Relaxed structures: Fm-3m HoS(100) on P6422 TaSi2(10-11)

10 cells of HoS(100) on 4 of TaSi2(10-11), with [001] along [01-1-1]; the film is strained by +2.8% and −3.5% in the plane and +0.3% along its normal. The learned potential PET-MAD placed the film on the substrate, for up to three pairs of terminations. DFT then relaxed up to 6 Å on each side of the interface, with the rest of the substrate held and the rest of the film rigid, and the same atoms of each slab alone.

The interface (50 Ho, 50 S, 96 Si and 48 Ta atoms), relaxed in r2SCAN+rVV10:
244
Lattice="-7.1508 7.7447 0 -11.918 -7.7447 0 0 0 40.32" pbc="T T F"
Si -11.881 -3.641 6.574
Si -7.114 -3.641 6.574
Si -9.498 4.104 6.574
Si -4.73 4.104 6.574
Si -17.964 -0.656 7.088
Si -13.197 -0.656 7.088
Si -8.43 -0.656 7.088
Si -3.663 -0.656 7.088
Ta -10.681 -5.861 7.21
Ta -13.065 1.884 7.21
Ta -8.298 1.884 7.21
Ta -3.531 1.884 7.21
Ta -14.306 -2.923 7.684
Ta -9.539 -2.923 7.684
Ta -4.772 -2.923 7.684
Ta -7.155 4.822 7.684
Si -13.052 -5.129 8.093
Si -8.285 -5.129 8.093
Si -10.668 2.615 8.093
Si -5.901 2.615 8.093
Ta -15.506 0.065 8.265
Ta -10.739 0.065 8.265
Ta -5.971 0.065 8.265
Ta -1.204 0.065 8.265
Si -16.694 -2.207 8.63
Si -11.927 -2.207 8.63
Si -7.16 -2.207 8.63
Si -9.543 5.537 8.63
Si -10.778 -6.967 9.444
Si -10.798 -4.397 9.386
Si -13.162 0.778 9.444
Si -8.395 0.778 9.444
Si -3.627 0.778 9.444
Si -13.181 3.347 9.386
Si -8.414 3.347 9.386
Si -3.647 3.347 9.386
Si -14.312 -1.412 10.013
Si -9.545 -1.412 10.013
Si -4.778 -1.412 10.013
Si -7.161 6.333 10.013
Si -13.055 -6.23 10.515
Ta -13.112 -3.63 10.519
Ta -8.345 -3.63 10.519
Si -15.438 1.515 10.515
Si -10.671 1.515 10.515
Si -5.904 1.515 10.515
Ta -10.729 4.114 10.519
Ta -5.961 4.114 10.519
Ta -16.682 -0.702 11.125
Ta -11.915 -0.702 11.125
Ta -7.148 -0.702 11.125
Ta -2.38 -0.702 11.125
Ta -10.724 -5.498 11.717
Si -15.443 -2.905 11.72
Si -10.676 -2.905 11.72
Si -5.909 -2.905 11.72
Ta -13.107 2.247 11.717
Ta -8.34 2.247 11.717
Ta -3.573 2.247 11.717
Si -8.293 4.84 11.72
Si -14.302 -0.008 12.204
Si -9.534 -0.008 12.204
Si -4.767 -0.008 12.204
Si -7.151 7.737 12.204
Si -13.167 -2.205 12.814
Si -8.4 -2.205 12.814
Si -3.633 -2.205 12.814
Si -6.017 5.54 12.814
Si -13.167 -4.751 12.87
Si -8.4 -4.751 12.87
Si -10.784 2.994 12.87
Si -6.017 2.994 12.87
Si -16.685 0.797 13.481
Si -11.918 0.797 13.481
Si -7.151 0.797 13.481
Si -2.384 0.797 13.481
Si -10.669 -4.053 13.979
Ta -15.493 -1.453 14.007
Ta -10.726 -1.453 14.007
Ta -5.959 -1.453 14.007
Si -13.052 3.692 13.979
Si -8.285 3.692 13.979
Si -3.518 3.692 13.979
Ta -8.343 6.291 14.007
Ta -11.915 -6.265 14.579
Ta -14.3 1.478 14.58
Ta -9.535 1.487 14.588
Ta -4.771 1.494 14.596
Ta -13.117 -3.3 15.191
Ta -8.347 -3.307 15.187
Si -17.812 -0.717 15.216
Si -13.053 -0.715 15.206
Si -8.286 -0.711 15.191
Si -3.516 -0.713 15.184
Ta -10.727 4.429 15.191
Ta -5.965 4.435 15.21
Si -9.523 -5.552 15.676
Si -11.919 2.201 15.701
Si -7.152 2.207 15.715
Si -2.368 2.212 15.69
Si -15.549 0.006 16.346
Si -10.798 0.014 16.337
Si -6.041 0.013 16.331
Si -1.26 0.013 16.331
Si -6.018 -2.555 16.363
Si -15.553 -2.532 16.395
Si -10.788 -2.527 16.36
Si -8.405 5.196 16.384
Si -11.945 -4.739 17.033
Si -14.323 2.998 17.04
Si -9.58 3.009 17.081
Si -4.808 3.027 17.099
Ta -17.872 0.775 17.436
Ta -13.132 0.757 17.446
Ta -8.391 0.761 17.435
Ta -3.597 0.775 17.385
Si -13.045 -1.839 17.538
Si -8.284 -1.829 17.5
Si -3.556 -1.844 17.498
Si -5.915 5.9 17.591
Ta -9.54 -4.066 17.991
Ta -14.316 -4.041 18.104
Ta -11.963 3.675 18.103
Ta -7.199 3.706 18.145
Ta -10.642 -1.086 18.644
Ta -5.907 -1.093 18.628
Ta -8.341 6.675 18.648
Ta -15.457 -1.094 18.68
Si -13.015 -6.244 18.811
Si -15.438 1.475 18.83
Si -10.729 1.458 18.805
Si -5.937 1.466 18.783
Si -11.835 -3.365 19.175
Si -7.283 -3.307 19.184
Si -9.649 4.467 19.176
Si -4.755 4.399 19.317
Si -10.718 -5.684 19.731
Si -13.005 -0.456 19.749
Si -3.515 -0.422 19.66
Si -3.66 2.032 19.682
Si -17.911 -0.401 19.764
Si -8.139 -0.408 19.765
Si -13.211 2.008 19.775
Si -8.474 2.042 19.769
Ho -9.546 -3.245 21.26
Ho -5.641 -3.312 21.475
Ho -13.366 -3.109 21.507
Ho -5.505 0.448 21.569
Ho -1.606 0.569 21.63
Ho -8.951 4.367 21.893
Ho -9.269 0.562 22.177
Ho -16.905 0.728 22.21
Ho -5.173 4.497 22.235
Ho -13.074 0.703 22.424
S -11.66 -5.065 22.598
S -7.82 -5.055 22.564
S -7.41 -1.467 22.604
S -11.245 -1.415 22.595
S -3.651 -1.405 22.565
S -15.103 -1.314 22.625
S -7.073 2.51 22.62
S -11.034 2.614 22.578
S -3.271 2.612 22.606
S -7.075 6.386 22.646
S -16.903 0.622 25.172
S -13.072 0.616 25.227
S -9.237 0.599 25.163
S -5.418 0.598 25.233
S -1.628 0.604 25.239
S -9.008 4.46 25.205
S -5.189 4.485 25.193
Ho -11.532 -5.176 25.261
S -9.5 -3.257 25.295
S -5.672 -3.28 25.271
S -13.31 -3.24 25.278
Ho -15.095 -1.307 25.306
Ho -11.288 -1.322 25.272
Ho -7.456 -1.344 25.256
Ho -3.643 -1.345 25.253
Ho -14.868 2.547 25.25
Ho -11.041 2.526 25.277
Ho -7.204 2.538 25.301
Ho -3.4 2.557 25.278
Ho -6.995 6.406 25.304
S -11.516 -5.203 28.018
Ho -13.304 -3.267 28.018
Ho -9.49 -3.266 28.018
Ho -5.676 -3.267 28.018
S -15.091 -1.33 28.018
S -11.278 -1.33 28.018
S -7.464 -1.33 28.018
S -3.65 -1.33 28.018
Ho -16.879 0.606 28.018
Ho -13.065 0.606 28.018
Ho -9.252 0.606 28.018
Ho -5.438 0.606 28.018
Ho -1.624 0.606 28.018
S -14.853 2.542 28.018
S -11.039 2.542 28.018
S -7.226 2.542 28.018
S -3.412 2.542 28.018
Ho -9.013 4.478 28.018
Ho -5.199 4.478 28.018
S -6.987 6.414 28.018
S -13.303 -3.264 30.733
S -9.49 -3.264 30.733
S -5.676 -3.264 30.733
S -16.879 0.608 30.733
S -13.065 0.608 30.733
S -9.251 0.608 30.733
S -5.438 0.608 30.733
S -1.624 0.608 30.733
S -9.013 4.481 30.733
S -5.199 4.481 30.733
Ho -11.515 -5.201 30.813
Ho -15.091 -1.329 30.813
Ho -11.277 -1.329 30.813
Ho -7.463 -1.329 30.813
Ho -3.649 -1.329 30.813
Ho -14.852 2.544 30.813
Ho -11.038 2.543 30.813
Ho -7.225 2.544 30.813
Ho -3.411 2.544 30.813
Ho -6.986 6.416 30.813
Ho -13.304 -3.263 33.368
Ho -9.49 -3.263 33.368
Ho -5.676 -3.263 33.368
Ho -16.88 0.609 33.368
Ho -13.066 0.609 33.368
Ho -9.252 0.609 33.368
Ho -5.438 0.609 33.368
Ho -1.624 0.609 33.368
Ho -9.014 4.481 33.368
Ho -5.2 4.481 33.368
S -11.516 -5.199 33.701
S -15.091 -1.326 33.701
S -11.278 -1.326 33.701
S -7.464 -1.326 33.701
S -3.65 -1.326 33.701
S -14.853 2.546 33.701
S -11.039 2.546 33.701
S -7.225 2.546 33.701
S -3.412 2.546 33.701
S -6.987 6.418 33.701

The strained slab of Fm-3m HoS(100) alone (50 Ho and 50 S atoms), relaxed in r2SCAN+rVV10:
100
Lattice="-7.1508 7.7447 0 -11.918 -7.7447 0 0 0 25.6" pbc="T T F"
S -11.501 -5.21 7.15
S -15.076 -1.337 7.15
S -11.262 -1.337 7.15
S -7.448 -1.337 7.15
S -3.635 -1.337 7.15
S -14.838 2.535 7.15
S -11.024 2.535 7.15
S -7.21 2.535 7.15
S -3.396 2.535 7.15
S -6.972 6.407 7.15
Ho -13.288 -3.274 7.519
Ho -9.475 -3.274 7.519
Ho -5.661 -3.274 7.519
Ho -16.864 0.599 7.519
Ho -13.05 0.599 7.519
Ho -9.236 0.599 7.519
Ho -5.422 0.599 7.519
Ho -1.609 0.599 7.519
Ho -8.998 4.471 7.519
Ho -5.184 4.471 7.519
Ho -11.5 -5.21 9.985
Ho -15.076 -1.337 9.985
Ho -11.261 -1.337 9.985
Ho -7.448 -1.337 9.985
Ho -3.634 -1.337 9.985
Ho -14.837 2.535 9.985
Ho -11.023 2.535 9.985
Ho -7.21 2.535 9.985
Ho -3.396 2.535 9.985
Ho -6.971 6.408 9.985
S -13.288 -3.273 10.129
S -9.474 -3.273 10.129
S -5.66 -3.273 10.129
S -16.863 0.599 10.129
S -13.05 0.599 10.129
S -9.236 0.599 10.129
S -5.422 0.599 10.129
S -1.608 0.599 10.129
S -8.997 4.471 10.129
S -5.184 4.471 10.129
S -11.5 -5.209 12.803
Ho -13.287 -3.273 12.803
Ho -9.474 -3.273 12.803
Ho -5.66 -3.273 12.803
S -15.075 -1.336 12.803
S -11.261 -1.336 12.803
S -7.447 -1.336 12.803
S -3.634 -1.336 12.803
Ho -16.863 0.6 12.803
Ho -13.049 0.6 12.803
Ho -9.235 0.6 12.803
Ho -5.421 0.6 12.803
Ho -1.608 0.6 12.803
S -14.837 2.536 12.803
S -11.023 2.536 12.803
S -7.209 2.536 12.803
S -3.395 2.536 12.803
Ho -8.997 4.472 12.803
Ho -5.183 4.472 12.803
S -6.971 6.408 12.803
S -13.287 -3.27 15.517
S -9.473 -3.27 15.517
S -5.659 -3.27 15.517
S -16.863 0.602 15.517
S -13.049 0.602 15.517
S -9.235 0.602 15.517
S -5.421 0.602 15.517
S -1.607 0.602 15.517
S -8.997 4.474 15.517
S -5.183 4.474 15.517
Ho -11.499 -5.207 15.598
Ho -15.074 -1.335 15.598
Ho -11.26 -1.335 15.598
Ho -7.447 -1.335 15.598
Ho -3.633 -1.335 15.598
Ho -14.836 2.537 15.598
Ho -11.022 2.537 15.598
Ho -7.208 2.537 15.598
Ho -3.394 2.537 15.598
Ho -6.97 6.41 15.598
Ho -13.288 -3.269 18.153
Ho -9.474 -3.269 18.153
Ho -5.66 -3.269 18.153
Ho -16.863 0.603 18.153
Ho -13.049 0.603 18.153
Ho -9.236 0.603 18.153
Ho -5.422 0.603 18.153
Ho -1.608 0.603 18.153
Ho -8.997 4.475 18.153
Ho -5.183 4.475 18.153
S -11.499 -5.205 18.485
S -15.075 -1.332 18.485
S -11.261 -1.332 18.485
S -7.447 -1.332 18.485
S -3.634 -1.332 18.485
S -14.837 2.54 18.485
S -11.023 2.54 18.485
S -7.209 2.54 18.485
S -3.395 2.54 18.485
S -6.971 6.412 18.485

The interface (50 Ho, 50 S, 96 Si and 48 Ta atoms), relaxed in r2SCAN+rVV10:
244
Lattice="-7.1508 7.7447 0 -11.918 -7.7447 0 0 0 40.32" pbc="T T F"
Si -15.489 -3.34 6.547
Si -10.722 -3.34 6.547
Si -5.955 -3.34 6.547
Si -8.338 4.405 6.547
Si -14.296 -1.218 6.922
Si -9.529 -1.218 6.922
Si -4.762 -1.218 6.922
Si -7.146 6.527 6.922
Si -13.19 -6.195 7.542
Si -15.574 1.55 7.542
Si -10.807 1.55 7.542
Si -6.039 1.55 7.542
Ta -13.084 -3.616 7.573
Ta -8.316 -3.616 7.573
Ta -10.7 4.128 7.573
Ta -5.933 4.129 7.573
Ta -16.701 -0.74 8.072
Ta -11.934 -0.74 8.072
Ta -7.167 -0.74 8.072
Ta -2.4 -0.74 8.072
Ta -10.752 -5.452 8.677
Ta -13.136 2.293 8.677
Ta -8.368 2.293 8.677
Ta -3.601 2.293 8.677
Si -15.416 -2.886 8.864
Si -10.648 -2.886 8.864
Si -5.881 -2.886 8.864
Si -8.265 4.859 8.864
Si -11.923 -7.727 9.117
Si -14.306 0.018 9.117
Si -9.539 0.018 9.117
Si -4.772 0.018 9.117
Si -13.168 -2.179 9.814
Si -8.4 -2.179 9.814
Si -3.633 -2.179 9.814
Si -6.017 5.566 9.814
Si -13.172 -4.752 9.857
Si -8.405 -4.752 9.857
Si -10.788 2.993 9.857
Si -6.021 2.993 9.857
Si -16.702 0.805 10.438
Si -11.935 0.805 10.438
Si -7.168 0.805 10.438
Si -2.401 0.804 10.438
Si -10.671 -4.058 11.008
Ta -15.485 -1.414 10.989
Ta -10.718 -1.414 10.989
Ta -5.951 -1.414 10.989
Si -13.055 3.687 11.008
Si -8.287 3.687 11.008
Si -3.52 3.687 11.008
Ta -8.334 6.331 10.989
Ta -11.92 -6.245 11.567
Ta -14.304 1.5 11.567
Ta -9.537 1.5 11.567
Ta -4.769 1.5 11.567
Ta -13.11 -3.301 12.138
Ta -8.343 -3.301 12.138
Ta -10.726 4.444 12.138
Ta -5.959 4.444 12.138
Si -17.819 -0.702 12.166
Si -13.052 -0.702 12.166
Si -8.285 -0.702 12.166
Si -3.518 -0.702 12.166
Si -9.534 -5.551 12.664
Si -11.918 2.193 12.664
Si -7.151 2.193 12.664
Si -2.384 2.193 12.664
Si -15.551 -2.55 13.331
Si -10.784 -2.55 13.331
Si -6.017 -2.55 13.331
Si -15.551 -0.004 13.274
Si -10.784 -0.004 13.274
Si -6.017 -0.004 13.274
Si -1.249 -0.004 13.274
Si -8.4 5.195 13.331
Si -11.918 -4.747 13.941
Si -14.302 2.998 13.941
Si -9.534 2.998 13.941
Si -4.767 2.998 13.941
Si -13.052 -1.852 14.439
Si -8.285 -1.852 14.439
Si -3.518 -1.852 14.439
Si -5.902 5.893 14.439
Ta -17.877 0.747 14.467
Ta -13.11 0.748 14.467
Ta -8.343 0.748 14.467
Ta -3.575 0.748 14.467
Ta -9.54 -4.053 15.044
Ta -11.922 3.691 15.038
Ta -7.15 3.703 15.047
Ta -14.304 -4.047 15.058
Ta -15.476 -1.141 15.646
Ta -10.724 -1.125 15.639
Ta -5.954 -1.121 15.633
Si -15.435 1.5 15.645
Si -10.676 1.506 15.649
Si -5.908 1.515 15.644
Ta -8.331 6.614 15.643
Si -13.049 -6.236 15.685
Si -11.926 -3.361 16.19
Si -7.154 -3.354 16.155
Si -9.549 4.383 16.16
Si -4.778 4.379 16.19
Si -8.416 2.22 16.729
Si -10.777 -5.531 16.79
Si -17.921 -0.357 16.839
Si -8.405 -0.355 16.791
Si -3.62 -0.356 16.808
Si -13.14 -0.345 16.833
Si -13.171 2.217 16.765
Si -3.623 2.209 16.777
Si -9.528 -2.562 17.495
Si -4.801 -2.56 17.511
Si -7.136 5.178 17.527
Si -14.287 -2.566 17.552
Si -15.404 0.302 17.84
Si -5.846 0.324 17.822
Ta -8.342 -4.811 17.928
Si -10.634 0.327 17.866
Si -1.094 0.284 17.907
Ta -13.07 -4.815 18.03
Ta -10.756 2.939 17.954
Ta -5.972 2.912 17.981
Ta -7.195 -1.794 18.546
Ta -9.567 5.869 18.494
Ta -16.686 -1.84 18.593
Ta -11.92 -1.835 18.57
Ta -8.239 1.127 18.976
Si -8.452 3.67 19.044
Ta -10.683 -6.653 19.077
Ta -3.547 1.109 19.063
Ta -12.981 1.168 19.073
Si -13.233 3.732 19.13
Si -3.612 3.676 19.061
Si -10.619 -4.025 19.159
Si -9.554 -1.187 19.622
Si -4.666 -1.277 19.669
Si -14.271 -1.078 19.711
Si -7.151 6.536 19.731
Si -15.417 1.324 19.97
Si -5.942 0.891 20.145
Si -10.505 1.297 20.122
Si -1.2 1.251 20.101
Ho -8.25 -3.867 21.285
Ho -12.089 -3.978 21.534
Ho -11.613 4.038 21.485
Ho -7.717 4.112 21.706
Ho -4.027 3.833 21.824
Ho -11.953 -0.221 22.035
Ho -8.069 0.043 21.974
Ho -4.258 0.042 22.25
Ho -15.646 -0.006 22.312
Ho -0.389 0.009 22.441
S -10.061 -2.103 22.634
S -6.338 -2.027 22.623
S -13.575 1.995 22.645
S -9.827 2.16 22.603
S -9.6 5.793 22.633
S -10.335 -5.745 22.694
S -13.859 -2.13 22.671
S -6.079 2.121 22.669
S -2.23 2.063 22.734
S -5.682 5.784 22.675
S -15.648 -0.009 25.248
S -11.845 -0.017 25.205
S -8.058 0.008 25.216
S -4.243 0.003 25.231
Ho -10.299 -5.824 25.339
S -12.087 -3.891 25.345
S -8.275 -3.891 25.342
Ho -10.056 -1.956 25.305
Ho -6.272 -1.942 25.291
S -0.421 -0.007 25.282
Ho -13.624 1.937 25.303
Ho -6.033 1.94 25.339
Ho -9.839 1.952 25.302
S -11.623 3.884 25.327
S -7.809 3.885 25.314
S -3.992 3.875 25.326
Ho -9.608 5.804 25.333
Ho -13.862 -1.953 25.35
Ho -2.211 1.927 25.36
Ho -5.775 5.812 25.355
S -10.307 -5.81 28.075
Ho -12.094 -3.874 28.075
Ho -8.281 -3.874 28.075
S -13.882 -1.937 28.075
S -10.068 -1.937 28.075
S -6.255 -1.938 28.075
Ho -15.67 -0.001 28.075
Ho -11.856 -0.001 28.075
Ho -8.042 -0.001 28.075
Ho -4.229 -0.001 28.075
Ho -0.415 -0.001 28.075
S -13.644 1.935 28.075
S -9.83 1.935 28.075
S -6.016 1.935 28.075
S -2.203 1.935 28.075
Ho -11.618 3.871 28.075
Ho -7.804 3.871 28.075
Ho -3.99 3.871 28.075
S -9.592 5.807 28.075
S -5.778 5.807 28.075
S -12.094 -3.871 30.789
S -8.28 -3.871 30.789
S -15.67 0.001 30.789
S -11.856 0.001 30.789
S -8.042 0.001 30.789
S -4.228 0.001 30.789
S -0.414 0.001 30.789
S -11.617 3.874 30.789
S -7.804 3.873 30.789
S -3.99 3.874 30.789
Ho -10.306 -5.808 30.87
Ho -13.881 -1.936 30.87
Ho -10.068 -1.936 30.87
Ho -6.254 -1.936 30.87
Ho -13.643 1.936 30.87
Ho -9.829 1.936 30.87
Ho -6.015 1.936 30.87
Ho -2.202 1.936 30.87
Ho -9.591 5.809 30.87
Ho -5.777 5.809 30.87
Ho -12.095 -3.871 33.425
Ho -8.281 -3.87 33.425
Ho -15.67 0.002 33.425
Ho -11.856 0.002 33.425
Ho -8.043 0.002 33.425
Ho -4.229 0.002 33.425
Ho -0.415 0.002 33.425
Ho -11.618 3.874 33.425
Ho -7.804 3.874 33.425
Ho -3.991 3.874 33.425
S -10.307 -5.806 33.758
S -13.882 -1.934 33.758
S -10.068 -1.934 33.758
S -6.255 -1.934 33.758
S -13.644 1.939 33.758
S -9.83 1.939 33.758
S -6.016 1.939 33.758
S -2.202 1.939 33.758
S -9.592 5.811 33.758
S -5.778 5.811 33.758

The interface (50 Ho, 50 S, 96 Si and 48 Ta atoms), relaxed in r2SCAN+rVV10:
244
Lattice="-7.1508 7.7447 0 -11.918 -7.7447 0 0 0 40.32" pbc="T T F"
Si -10.75 -6.741 6.75
Si -13.133 1.004 6.75
Si -8.366 1.004 6.75
Si -3.599 1.004 6.75
Si -10.696 -4.273 6.763
Si -13.079 3.471 6.763
Si -8.312 3.471 6.763
Si -3.545 3.471 6.763
Si -14.315 -1.385 7.327
Si -9.548 -1.385 7.327
Si -4.781 -1.385 7.327
Si -7.164 6.359 7.327
Si -13.064 -6.252 7.776
Si -15.448 1.493 7.776
Si -10.681 1.493 7.776
Si -5.914 1.493 7.776
Ta -13.098 -3.653 7.859
Ta -8.33 -3.653 7.859
Ta -10.714 4.091 7.859
Ta -5.947 4.091 7.859
Ta -16.716 -0.681 8.429
Ta -11.948 -0.681 8.429
Ta -7.181 -0.681 8.429
Ta -2.414 -0.681 8.429
Si -15.464 -2.908 9.003
Si -10.697 -2.908 9.003
Si -5.93 -2.908 9.003
Si -8.313 4.837 9.003
Ta -10.738 -5.496 9.109
Ta -13.121 2.248 9.109
Ta -8.354 2.248 9.109
Ta -3.587 2.248 9.109
Si -14.336 -0.009 9.496
Si -9.569 -0.009 9.496
Si -4.802 -0.009 9.496
Si -0.035 -0.009 9.496
Si -13.187 -2.208 10.135
Si -8.42 -2.208 10.135
Si -3.653 -2.208 10.135
Si -6.037 5.537 10.135
Si -13.173 -4.76 10.184
Si -8.405 -4.761 10.184
Si -10.789 2.984 10.184
Si -6.022 2.984 10.184
Si -16.676 0.772 10.799
Si -11.908 0.772 10.799
Si -7.141 0.772 10.799
Si -2.374 0.772 10.799
Si -10.671 -4.04 11.319
Ta -15.5 -1.445 11.341
Ta -10.733 -1.445 11.341
Ta -5.965 -1.445 11.341
Si -13.054 3.705 11.319
Si -8.287 3.705 11.319
Si -3.52 3.705 11.319
Ta -8.349 6.3 11.341
Ta -11.918 -6.25 11.904
Ta -14.302 1.495 11.904
Ta -9.534 1.495 11.904
Ta -4.767 1.495 11.904
Ta -13.11 -3.301 12.486
Ta -8.343 -3.301 12.486
Si -17.819 -0.702 12.514
Si -13.052 -0.702 12.514
Si -8.285 -0.702 12.514
Si -3.518 -0.702 12.514
Ta -10.726 4.444 12.486
Ta -5.959 4.444 12.486
Si -9.534 -5.551 13.012
Si -11.918 2.193 13.012
Si -7.151 2.193 13.012
Si -2.384 2.193 13.012
Si -15.551 -0.004 13.622
Si -10.784 -0.004 13.622
Si -6.017 -0.004 13.622
Si -1.249 -0.004 13.622
Si -15.551 -2.55 13.678
Si -10.784 -2.55 13.678
Si -6.017 -2.55 13.678
Si -8.4 5.195 13.678
Si -11.918 -4.747 14.289
Si -14.302 2.998 14.289
Si -9.534 2.998 14.289
Si -4.767 2.998 14.289
Si -13.054 -1.855 14.809
Si -8.294 -1.857 14.803
Si -3.531 -1.844 14.793
Ta -17.868 0.75 14.817
Ta -13.099 0.742 14.81
Ta -8.328 0.742 14.806
Ta -3.562 0.757 14.816
Si -5.91 5.899 14.8
Ta -14.301 -4.059 15.394
Ta -9.529 -4.068 15.393
Ta -11.911 3.678 15.373
Ta -7.147 3.685 15.378
Ta -15.495 -1.113 16.027
Ta -10.728 -1.118 16.012
Ta -5.98 -1.105 16.001
Si -15.425 1.484 16.038
Si -10.661 1.474 16.021
Si -5.904 1.491 16.047
Ta -8.357 6.65 16.019
Si -13.05 -6.242 16.057
Si -11.925 -3.37 16.512
Si -7.144 -3.373 16.493
Si -9.537 4.394 16.483
Si -4.784 4.382 16.503
Si -10.79 -5.55 17.131
Si -13.18 2.174 17.118
Si -8.425 2.203 17.097
Si -3.647 2.211 17.126
Si -13.151 -0.351 17.175
Si -17.941 -0.322 17.18
Si -8.414 -0.331 17.183
Si -3.665 -0.314 17.16
Si -9.501 -2.56 17.826
Si -4.736 -2.536 17.802
Si -7.153 5.208 17.827
Si -14.275 -2.563 17.862
Ta -10.762 2.921 18.202
Ta -13.118 -4.793 18.308
Ta -8.356 -4.808 18.272
Ta -6.014 2.954 18.279
Si -15.392 0.391 18.436
Si -10.664 0.382 18.464
Si -5.949 0.405 18.462
Si -1.123 0.426 18.489
Ta -11.882 -1.851 18.831
Ta -7.137 -1.871 18.812
Ta -16.692 -1.824 18.832
Ta -9.582 5.968 18.852
Si -13.051 3.683 19.315
Si -8.469 3.724 19.33
Si -10.762 -4.087 19.42
Ta -3.569 1.115 19.405
Ta -8.348 1.168 19.448
Si -3.692 3.65 19.448
Ta -10.579 -6.634 19.464
Ta -13.007 1.098 19.508
Si -14.232 -1.176 19.838
Si -9.416 -1.205 19.856
Si -4.792 -1.177 19.924
Si -7.118 6.57 19.868
Ho -10.626 3.46 21.328
Ho -7.52 -4.398 21.53
Ho -6.77 3.43 21.578
Ho -7.098 -0.702 21.863
Ho -10.99 -0.554 22.071
Ho -11.313 -4.45 22.242
S -16.666 1.371 22.213
S -12.808 1.436 22.171
S -8.866 1.453 22.174
Ho -3.371 -0.676 22.267
Ho -14.882 -0.548 22.427
S -1.378 1.311 22.389
S -5.162 1.402 22.444
Ho -3.086 3.299 22.367
S -13.032 -2.478 22.499
S -4.905 5.209 22.519
Ho -6.696 7.15 22.51
S -5.395 -2.725 22.583
S -9.215 -2.576 22.551
S -8.693 5.09 22.603
S -7.172 -0.571 25.04
S -10.976 -0.541 25.027
Ho -12.785 1.37 25.022
Ho -8.946 1.376 25.001
S -11.24 -4.456 25.096
S -7.447 -4.468 25.117
S -3.372 -0.584 25.109
Ho -16.613 1.337 25.064
Ho -1.364 1.34 25.108
Ho -5.148 1.351 25.118
S -10.754 3.277 25.136
S -6.919 3.299 25.131
S -3.121 3.303 25.137
Ho -12.997 -2.475 25.161
Ho -9.199 -2.487 25.167
Ho -5.396 -2.528 25.172
S -14.791 -0.555 25.153
Ho -8.735 5.222 25.196
Ho -4.895 5.263 25.176
S -6.719 7.165 25.197
Ho -11.229 -4.455 27.883
Ho -7.415 -4.455 27.883
S -13.017 -2.518 27.883
S -9.203 -2.518 27.883
S -5.389 -2.518 27.883
Ho -14.805 -0.582 27.883
Ho -10.991 -0.582 27.883
Ho -7.177 -0.582 27.883
Ho -3.363 -0.582 27.883
S -16.592 1.354 27.883
S -12.779 1.354 27.883
S -8.965 1.354 27.883
S -5.151 1.354 27.883
S -1.337 1.354 27.883
Ho -10.752 3.29 27.883
Ho -6.939 3.29 27.883
Ho -3.125 3.29 27.883
S -8.726 5.226 27.883
S -4.913 5.226 27.883
Ho -6.7 7.162 27.883
S -11.229 -4.452 30.597
S -7.415 -4.452 30.597
S -14.804 -0.58 30.597
S -10.991 -0.58 30.597
S -7.177 -0.58 30.597
S -3.363 -0.58 30.597
S -10.752 3.292 30.597
S -6.938 3.292 30.597
S -3.125 3.292 30.597
S -6.7 7.165 30.597
Ho -13.016 -2.517 30.678
Ho -9.202 -2.517 30.678
Ho -5.388 -2.517 30.678
Ho -16.591 1.355 30.678
Ho -12.778 1.355 30.678
Ho -8.964 1.355 30.678
Ho -5.15 1.355 30.678
Ho -1.336 1.355 30.678
Ho -8.726 5.228 30.678
Ho -4.912 5.228 30.678
Ho -11.23 -4.451 33.233
Ho -7.416 -4.451 33.233
Ho -14.805 -0.579 33.233
Ho -10.991 -0.579 33.233
Ho -7.177 -0.579 33.233
Ho -3.364 -0.579 33.233
Ho -10.753 3.293 33.233
Ho -6.939 3.293 33.233
Ho -3.125 3.293 33.233
Ho -6.701 7.165 33.233
S -13.017 -2.515 33.566
S -9.203 -2.515 33.566
S -5.389 -2.515 33.566
S -16.592 1.358 33.566
S -12.778 1.358 33.566
S -8.965 1.358 33.566
S -5.151 1.358 33.566
S -1.337 1.358 33.566
S -8.726 5.23 33.566
S -4.913 5.23 33.566
